Relaxed structures: amorphous Sb35As10Ge10Se45

A learned potential made each cell by melting and quenching, and DFT then relaxed it at 0 K.

A cell of the glass, with its volume free (As10Ge10Sb34Se44), relaxed in r2SCAN+rVV10:
98
Lattice="14.2469 0 0 0 14.2469 0 0 0 14.2469" pbc="T T T"
Se 3.365 2.435 0.217
Se 3.105 12.724 0.281
Sb 7.687 6.997 0.378
Ge 5.395 13.562 0.439
Sb 14.234 9.386 0.779
Se 10.181 10.585 0.784
Ge 2.041 0.552 0.907
Sb 5.845 2.025 0.888
As 13.911 3.464 0.983
Se 13.566 6.866 1.216
Ge 10.37 12.978 1.162
Sb 5.632 5.219 1.511
Se 10.023 7.021 1.653
Sb 3.498 8.687 1.657
As 6.848 12.047 1.898
Sb 12.927 13.52 1.889
As 3.126 6.03 2.091
Se 8.785 3.279 2.205
Sb 8.352 9.709 2.42
As 8.481 13.766 2.561
Sb 10.818 4.745 2.779
Se 1.454 9.482 2.999
Se 1.944 0.316 3.267
As 12.016 1.144 3.492
Se 5.532 1.832 3.522
Sb 5.058 12.207 3.887
Sb 0.239 2.17 4.087
Ge 7.451 3.139 4.15
Se 0.228 5.839 4.303
As 12.873 11.384 4.27
Se 5.369 9.655 4.41
Se 6.355 5.236 4.647
Ge 9.241 12.765 4.678
Sb 2.747 6.126 4.802
As 9.068 10.309 4.925
Se 10.282 6.028 5.182
Se 3.096 3.573 5.497
Sb 8 7.138 5.535
Sb 11.768 13.584 5.488
Sb 11.548 9.523 5.588
Se 8.76 2.106 5.85
Sb 0.682 11.53 5.97
Sb 6.865 13.005 6.014
Se 0.663 0.6 6.145
Sb 13.533 6.106 6.713
Se 12.531 3.673 6.783
Se 0.848 9.016 6.75
Sb 6.145 10.275 6.926
Sb 5.168 1.012 7.049
Se 4.604 7.685 7.486
Se 3.834 11.413 7.468
As 7.184 2.694 7.589
Ge 2.164 3.638 7.713
Ge 2.874 9.303 7.941
Sb 10.149 4.519 7.978
Se 11.59 10.689 8.029
Se 10.295 0.254 8.094
Se 7.668 6.38 8.077
As 13.418 12.297 8.105
Sb 0.163 1.928 8.333
Se 1.379 5.806 8.284
Ge 9.417 12.192 8.335
Se 4.21 3.31 9.008
Sb 9.371 8.18 8.956
Se 1.914 0.075 9.241
Se 11.352 6.509 9.254
Se 5.498 13.997 9.301
Sb 8.346 1.227 9.644
Se 6.461 10.758 9.875
As 0.52 11.147 9.91
Sb 4.46 7.021 10.026
Se 9.748 3.37 10.316
Se 2.673 8.932 10.29
Se 12.617 0.35 10.591
Sb 4.091 1.37 10.824
Se 9.44 11.992 10.791
Sb 13.12 3.768 11.092
Ge 6.363 8.685 11.064
Se 8.595 7.931 11.446
Sb 0.596 13.384 11.382
Sb 13.111 9.768 11.492
Sb 6.823 4.847 11.559
Sb 4.579 11.52 11.595
Se 1.249 2.945 11.753
Se 14.004 6.173 11.833
Se 6.442 2.338 11.925
Ge 11.125 13.214 11.886
Se 6.286 13.278 12.485
Se 5.524 9.572 13.104
Se 12.666 11.799 13.058
Se 4.933 5.789 13.175
Se 8.568 4.818 13.448
Se 9.907 0.2 13.532
Sb 11.865 6.682 13.509
Sb 1.375 4.881 13.621
Se 2.101 8.86 13.662
Sb 11.69 3.78 13.785
Sb 13.918 1.048 14.041

A cell of the glass, with its volume free (As10Ge10Sb36Se46), relaxed in r2SCAN+rVV10:
102
Lattice="14.4025 0 0 0 14.4025 0 0 0 14.4025" pbc="T T T"
Se 7.959 9.372 0.105
Sb 4.254 7.066 0.246
Sb 2.105 11.313 0.307
Sb 10.514 8.726 0.41
Se 2.756 13.845 0.723
Se 11.615 1.005 0.882
Sb 14.229 1.243 1.057
Se 11.696 10.921 1.324
Sb 11.266 3.545 1.557
Se 13.159 7.217 1.627
Se 2.945 5.434 1.751
Se 7.576 5.841 1.929
Se 3.968 10.354 1.927
Sb 5.48 12.883 1.922
Sb 4.656 3.485 2.01
Se 6.895 0.879 2.336
As 13.87 3.615 2.329
Sb 13.928 9.686 2.261
Sb 7.221 8.509 2.482
Se 2.842 1.935 3.098
Se 9.762 8.316 3.214
Se 7.439 11.502 3.16
Se 14.4 12.767 3.377
Sb 11.955 0.206 3.653
Sb 8.574 14.168 3.81
Se 1.819 8.16 3.878
Se 9.999 2.065 4.114
As 13.755 2.16 4.317
Sb 8.115 4.9 4.321
Sb 10.493 10.598 4.272
Sb 11.11 5.504 4.389
Sb 2.945 10.638 4.414
Se 5.211 4.24 4.462
Ge 12.889 9.402 4.71
Se 4.457 13.023 4.751
As 1.516 4.765 5.179
Sb 4.206 1.976 5.338
Se 5.051 9.429 5.339
Ge 6.317 11.626 5.501
Sb 3.105 6.873 5.725
Ge 12.741 7.145 5.737
Ge 14.025 12.782 5.697
Se 7.179 6.865 5.76
Sb 12.23 3.515 6.108
Se 12.091 14.039 6.252
As 7.43 14.341 6.428
As 14.118 10.502 6.518
Se 9.531 9.759 6.617
As 14.15 5.367 6.768
Sb 8.394 2.497 6.921
As 2.587 3.418 6.939
Se 1.528 13.716 6.863
Sb 9.437 7.13 7.111
Sb 0.672 1.678 7.595
Sb 9.285 12.859 7.665
Sb 1.45 8.046 7.827
Sb 5.11 14.064 7.916
Se 12.261 7.727 8.159
Sb 12.099 10.353 8.301
Se 6.344 3.207 8.356
Se 2.884 10.173 8.475
Ge 9.742 0.97 8.631
Sb 5.409 9.601 8.785
Se 4.412 6.125 8.987
Se 12.956 13.639 9.323
Se 8.431 8.15 9.372
Se 2.083 1.159 9.741
Sb 11.84 2.216 9.693
As 5.648 12.159 9.727
As 5.847 1.406 9.878
As 8.074 12.366 10.043
Se 9.97 4.07 10.208
Sb 0.823 12.709 10.196
Ge 8.042 0.427 10.312
Se 14.145 10.226 10.253
Sb 2.412 7.101 10.362
Se 1.034 4.835 10.514
Sb 3.158 3.424 10.733
Sb 6.261 6.372 10.86
Sb 10.434 7.416 10.942
Se 5.511 8.82 11.355
Ge 12.073 13.002 11.605
Se 11.384 1.028 12.046
Se 13.485 7.326 11.958
Se 10.674 9.769 12.149
Ge 8.966 0.784 12.564
Sb 0.064 1.915 12.646
Ge 9.95 4.29 12.572
Ge 13.25 9.714 12.577
Se 3.588 11.327 12.568
Sb 3.436 14.002 12.612
Se 0 13.46 12.674
Se 4.705 5.295 12.771
Se 8.973 6.422 12.934
Se 5.839 0.335 13.192
Se 2.53 2.521 13.183
Se 12.161 4.278 13.5
Sb 6.713 12.273 13.61
Se 8.469 2.829 13.736
Se 2.053 8.199 13.831
Se 9.131 13.334 14.022
Sb 0.235 6.327 14.069

A cell of the glass, with its volume free (As10Ge10Sb34Se44), relaxed in r2SCAN+rVV10:
98
Lattice="14.2887 0 0 0 14.2887 0 0 0 14.2887" pbc="T T T"
Sb 10.612 14.142 0.075
Ge 3.004 4.108 0.26
Sb 11.606 11.279 0.252
Sb 5.271 10.677 0.394
Ge 1.931 11.965 0.378
Se 9.36 9.956 0.589
Se 10.306 6.591 0.785
Se 4.203 2.161 0.896
Se 4.027 12.909 0.937
Se 0.193 13.44 0.875
Sb 11.44 4.246 1.061
Se 9.57 2.486 1.278
Se 1.325 9.835 1.311
Sb 7.799 11.9 1.355
Se 3.323 5.728 1.959
Se 13.892 6.065 2.612
Sb 12.669 1.314 2.694
Se 5.095 9.735 2.843
Sb 12.996 11.302 2.842
Sb 6.192 6.548 3.007
Sb 10.072 0.126 3.178
Se 7.156 4.143 3.232
Se 6.429 0.595 3.321
Sb 4.938 2.762 3.342
Se 11.774 8.95 3.296
Sb 2.601 9.111 3.51
As 11.845 5.165 3.58
Se 1.543 2.974 3.768
Se 8.532 7.542 3.88
Se 0.074 14.06 4
Sb 9.496 10.353 4.166
Sb 1.557 5.527 4.263
Sb 4.746 13.081 4.26
As 12.097 2.995 4.643
Se 11.196 12.411 4.596
Se 2.152 11.028 5.193
As 7.089 11.949 5.232
Se 4.898 6.909 5.257
Sb 13.243 8.169 5.363
Ge 0.043 2.862 5.627
Sb 9.529 1.627 5.682
Sb 9.356 5.956 5.822
Se 3.585 0.303 6.065
As 5.874 10.001 6.129
Sb 13.943 10.868 6.394
Sb 0.035 0.315 6.525
Sb 4.3 4.67 6.491
Se 0.263 4.959 6.668
Ge 9.858 9.6 6.71
Sb 7.374 14.147 6.732
As 11.185 7.597 6.913
Se 6.535 3.524 7.336
Sb 11.483 0.394 7.358
Ge 7.625 9.117 7.62
Se 7.714 6.735 7.711
Se 1.408 7.743 7.833
Se 11.297 11.043 8.003
Sb 4.681 10.764 8.396
Sb 4.673 13.768 8.351
Sb 12.509 2.845 8.569
Se 10.376 4.34 8.597
As 4.604 6.223 8.659
Sb 0.932 10.052 8.949
Se 8.27 13.235 9.033
Se 2.14 13.405 9.18
Ge 5.747 4.225 9.503
Sb 11.957 6.217 9.632
Ge 2.433 6.602 9.7
Se 6.83 9.946 9.69
Sb 8.281 1.47 9.778
Ge 11.15 9.793 10.123
Se 4.362 2.45 10.256
Sb 11.099 13.301 10.306
Se 9.935 7.766 10.388
Se 1.128 4.757 10.501
Se 13.385 9.197 10.673
Se 7.564 4.517 11.062
Se 2.919 8.433 11.101
As 12.338 2.433 11.173
Se 13.469 12.861 11.408
Ge 2.833 13.41 11.43
Se 5.247 13.213 11.459
Se 9.964 11.248 11.568
As 10.251 1.21 11.675
Sb 6.163 1.38 11.839
As 11.836 5.071 12.111
Se 2.086 11.351 12.366
Se 2.086 1.103 12.464
As 3.965 5.054 12.511
Ge 14.254 5.228 12.578
Sb 13.818 0.65 12.882
Sb 11.826 7.623 13.231
Se 6.384 7.679 13.28
Sb 6.49 5.087 13.436
Sb 3.737 7.554 13.467
Se 0.207 7.292 13.656
Se 8.194 13.508 13.652
Se 0.674 3.547 14.193

A cell of the glass, with its volume free (As10Ge10Sb36Se46), relaxed in r2SCAN+rVV10:
102
Lattice="14.5377 0 0 0 14.5377 0 0 0 14.5377" pbc="T T T"
Se 7.222 0.694 0.302
Se 11.937 6.691 0.303
Sb 4.618 0.432 0.559
Sb 4.938 4.856 0.64
Sb 8.583 2.92 0.779
Se 9.646 9.832 0.941
Ge 1.209 11.01 1.2
Se 3.633 2.714 1.387
Ge 7.485 8.964 1.407
Se 11.759 12.212 1.537
Se 3.52 10.652 1.565
Sb 2.968 6.675 1.781
Ge 10.364 7.686 1.757
Se 8.162 6.767 2.144
Se 14.499 9.254 2.138
Sb 13.757 2.102 2.266
Se 0.968 13.008 2.478
As 11.741 3.91 2.628
Sb 1.228 4.574 2.718
Se 6.405 10.47 2.862
Sb 8.089 12.596 2.958
Se 9.382 1.002 3.105
Se 6.463 3.489 3.587
Sb 13.268 12.326 3.62
Se 11.521 7.918 3.797
Se 6.069 14.009 3.918
Se 12.815 0.33 4.123
Ge 12.46 5.718 4.177
Sb 4.63 6.957 4.166
Ge 7.399 1.433 4.363
Sb 3.028 3.117 4.558
Se 0.219 6.053 4.607
Sb 10.771 2.619 4.746
Sb 8.47 4.45 5.051
Sb 2.854 9.043 5.246
Se 9.266 12.089 5.23
Se 4.492 11.085 5.585
Sb 7.756 8.655 5.74
Se 3.376 5.375 5.802
Se 0.9 12.025 6.201
Se 1.09 2.529 6.297
Se 11.437 5.213 6.336
As 8.219 2.219 6.612
Se 10.194 8.557 6.643
Se 3.778 14.441 6.588
Se 13.519 8.884 6.724
Se 6.827 6.507 6.888
Sb 7.394 12.721 6.922
Sb 13.713 0.016 7.126
Se 6.056 2.427 7.592
Sb 3.114 12.105 7.578
Ge 13.934 10.937 7.725
Se 12.127 12.504 7.651
Ge 2.338 1.237 7.922
Sb 13.327 4.095 7.884
As 3.011 8.611 7.885
As 7.242 10.21 7.877
Sb 0.786 7.152 8.035
Se 11.987 1.878 8.219
Sb 4.66 6.431 8.524
Ge 9.239 9.147 8.731
Se 9.038 13.692 8.725
Sb 9.225 4.862 9.058
Se 0.868 14.486 9.26
Se 3.462 2.632 9.492
Sb 6.63 3.889 9.69
Se 5.303 13.417 9.7
Ge 8.361 7.213 9.983
Se 0.113 10.752 9.988
Sb 5.709 9.953 10.103
As 1.46 3.813 10.226
Se 12.791 5.3 10.18
Se 2.209 6.091 10.218
As 10.36 10.686 10.229
Sb 13.807 8.245 10.327
As 6.008 7.398 10.671
Sb 7.621 13.491 10.888
Sb 11.83 14.526 10.901
Sb 10.614 4.668 11.634
As 11.503 9.032 11.664
Sb 8.102 10.742 11.736
As 9.984 1.782 11.785
Sb 7.261 1.98 11.835
Sb 3.704 13.015 11.775
Se 3.23 9.886 12.074
Se 13.635 1.425 12.217
Sb 9.623 7.35 12.33
Se 3.985 0.988 12.641
Se 4.038 4.969 12.746
Se 11.561 12.641 12.705
Sb 0.8 7.774 12.844
Sb 1.86 3.578 12.911
Se 7.85 4.269 13.077
Se 5.607 12.326 13.473
Se 0.081 5.382 13.573
Se 0.459 11.566 13.555
Ge 4.495 10.224 13.971
As 10.345 1.243 14.139
Sb 12.491 2.848 14.12
Se 6.042 8.401 14.136
Sb 13.084 9.062 14.352
Sb 13.303 13.478 14.426

A cell of the glass, with its volume free (As10Ge10Sb34Se44), relaxed in r2SCAN+rVV10:
98
Lattice="14.2848 0 0 0 14.2848 0 0 0 14.2848" pbc="T T T"
As 0.469 9.638 0.076
Se 12.146 3.817 0.317
Sb 4.941 9.108 0.403
Se 8.682 8.66 0.532
Sb 3.343 13.174 0.69
Sb 13.127 1.514 1.003
Sb 1.629 6.942 1.35
Se 12.766 8.983 1.352
Se 9.3 2.122 1.464
Se 6.169 4.015 1.457
Se 5.874 11.283 1.573
Se 10.124 11.998 1.909
Se 2.975 9.015 2.313
Se 13.895 12.538 2.324
Se 2.398 0.816 2.375
Sb 6.921 1.334 2.388
Se 3.273 5.24 2.614
Ge 12.139 10.925 2.635
Se 6.244 7.423 2.69
Sb 10.993 0.716 2.808
Ge 13.227 5.644 3.45
Sb 7.143 9.788 3.403
Se 14.181 3.335 3.458
Sb 7.708 3.775 3.719
Sb 10.48 7.295 3.78
Se 7.493 13.511 3.811
Ge 4.17 7.407 4.074
Sb 4.107 1.394 4.245
Sb 3.657 11.787 4.336
Ge 1.757 4.452 4.397
Se 11.274 5.145 5.078
Se 0.721 6.44 5.108
As 12.513 8.345 5.101
As 11.982 10.678 5.149
Se 5.676 4.687 5.196
Se 5.368 10.096 5.365
As 9.502 10.701 5.396
Se 13.88 0.526 5.503
Sb 11.43 1.854 5.534
Se 8.808 8.374 5.519
Se 1.649 10.842 5.746
Ge 8.342 14.207 5.888
As 2.929 3.077 6.047
Se 3.973 13.762 5.98
Se 10.643 13.608 6.076
Se 8.569 2.256 6.173
Ge 0.883 1.995 7.017
Se 7.153 12.835 7.416
Sb 12.095 6.95 7.457
Sb 2.788 9.302 7.46
Sb 6.608 4.292 7.6
Se 9.647 6.02 7.895
Sb 13.352 13.599 7.87
Sb 9.262 11.341 8.077
Se 13.706 3.445 8.164
Se 5.47 6.57 8.284
Se 7.526 9.388 8.356
Se 1.411 0.205 8.55
Se 5.029 2.434 8.502
Se 0.499 9.16 8.771
Se 3.848 11.215 8.932
Sb 11.694 1.613 9.022
Se 11.33 9.009 9.093
Ge 9.229 7.951 9.227
As 2.762 4.483 9.45
Sb 7.218 1.055 9.483
Se 9.833 14 10.231
Sb 9.334 3.77 10.437
As 0.805 5.794 10.356
Se 12.889 12.235 10.429
Sb 4.664 5.922 10.632
Sb 0.851 10.929 10.722
Sb 5.121 9.945 10.834
Sb 5.122 13.826 10.833
Se 11.548 5.14 10.981
Se 6.839 11.873 11.098
Sb 2.171 2.585 11.258
Sb 13.264 1.25 11.417
Se 8.301 7.677 11.402
Sb 2.08 7.906 11.358
Sb 6.367 3.904 11.794
Sb 8.981 1.379 12.042
As 13.991 8.936 12.143
Ge 12.911 3.714 12.332
Se 10.674 10.646 12.385
As 0.871 4.62 12.501
Ge 12.15 12.441 12.759
Se 3.614 10.731 12.951
Sb 10.262 7.337 13.102
As 11.49 0.489 13.243
Se 1.333 13.607 13.311
Sb 4.15 2.871 13.366
Sb 5.47 0.341 13.554
Se 3.206 6.786 13.556
Sb 6.796 5.79 13.96
Sb 8.799 11.144 14.115
Se 9.293 5.216 14.249
Ge 14.102 12.034 14.271

A cell of the glass, with its volume free (As10Ge10Sb36Se46), relaxed in r2SCAN+rVV10:
102
Lattice="14.469 0 0 0 14.469 0 0 0 14.469" pbc="T T T"
Se 13.497 1.227 0.299
Sb 1.546 10.259 0.383
Se 12.746 7.583 0.497
Se 5.777 8.273 0.525
Sb 3.266 2.83 0.817
Sb 11.121 3.669 0.947
Sb 13.16 13.141 1.049
As 5.806 13.926 1.344
Se 9.948 5.938 1.465
Se 10.905 10.517 1.556
As 7.747 11.369 1.696
Sb 7.338 2.507 1.799
Sb 7.435 5.415 1.769
Se 10.094 0.056 1.878
Se 0.047 4.758 1.851
Ge 1.454 6.732 1.871
As 5.299 11.589 1.857
Sb 14.271 8.826 2.276
Sb 8.868 9.012 2.3
Sb 3.629 0.593 2.789
Se 0.659 13.217 2.767
As 3.129 5.656 3.413
Sb 8.267 13.544 3.446
Se 5.236 2.58 3.699
Sb 4.502 8.838 4.071
Se 2.322 10.308 4.058
Se 6.92 6.241 4.173
Sb 0.88 4.355 4.346
Se 12.295 3.501 4.51
Se 12.139 0.195 4.632
Se 8.823 1.68 4.567
Se 12.335 11.095 4.628
Se 10.773 7.049 4.745
Ge 13.785 12.973 4.736
Se 1.935 1.397 4.976
Sb 8.733 10.078 4.995
Se 3.43 6.941 5.443
Sb 10.309 12.633 5.392
Ge 6.717 1.837 5.547
Se 14.418 6.592 5.474
Ge 12.34 5.527 5.721
Sb 8.574 4.992 5.765
Sb 5.968 10.253 6.143
Ge 1.573 10.546 6.336
Se 5.853 14.245 6.361
Se 0.861 12.83 6.554
Sb 11.429 2.23 6.735
Sb 10.42 8.625 6.778
Sb 3.349 2.128 6.997
Se 6.678 3.639 7.076
As 0.001 9.058 7.557
Se 13.738 1.485 7.701
Se 2.005 4.297 7.693
Se 3.459 10.343 7.73
Se 11.593 4.79 7.861
Sb 6.067 8.072 8.04
Sb 8.586 6.751 8.093
Se 8.308 11.563 8.276
As 12.236 12.169 8.271
Sb 2.173 8.024 8.755
Sb 7.007 14.321 8.765
Se 2.127 0.702 8.9
Ge 12.6 14.428 9.158
Se 10.39 0.683 9.268
Ge 14.008 10.783 9.26
Sb 5.017 5.28 9.769
Sb 12.605 7.203 9.79
Se 5.17 12.78 9.776
Se 5.675 1.892 9.945
Sb 0.885 3.456 9.872
Sb 7.194 9.915 10.053
Sb 10.212 11.96 10.075
Ge 3.989 0.305 10.333
Se 0.465 6.169 10.424
As 9.774 9.217 10.365
Se 1.367 11.781 10.373
Sb 7.589 4.583 10.545
Se 13.095 9.463 11.053
Sb 2.631 9.641 11.12
Se 13.981 14.35 11.148
Se 4.813 7.446 11.24
Se 11.877 2.996 11.539
Se 2.925 3.629 11.64
Se 11.113 6.312 11.84
Ge 12.512 0.994 12.607
Se 3.302 14.372 12.557
Se 7.853 5.989 12.669
Se 10.831 13.804 12.849
As 0.896 8.483 12.95
Sb 9.573 8.664 12.959
As 1.959 1.888 13.059
Sb 12.804 4.804 13.218
Sb 6.737 14.097 13.297
Sb 5.304 6.206 13.452
Sb 7.845 11.349 13.459
Se 0.236 12.182 13.673
Sb 5.073 10.489 13.848
Se 9.155 2.807 13.854
Se 2.274 6.747 14.036
As 11.889 9.644 14.022
Ge 9.159 0.397 14.201
Se 5.622 2.612 14.199
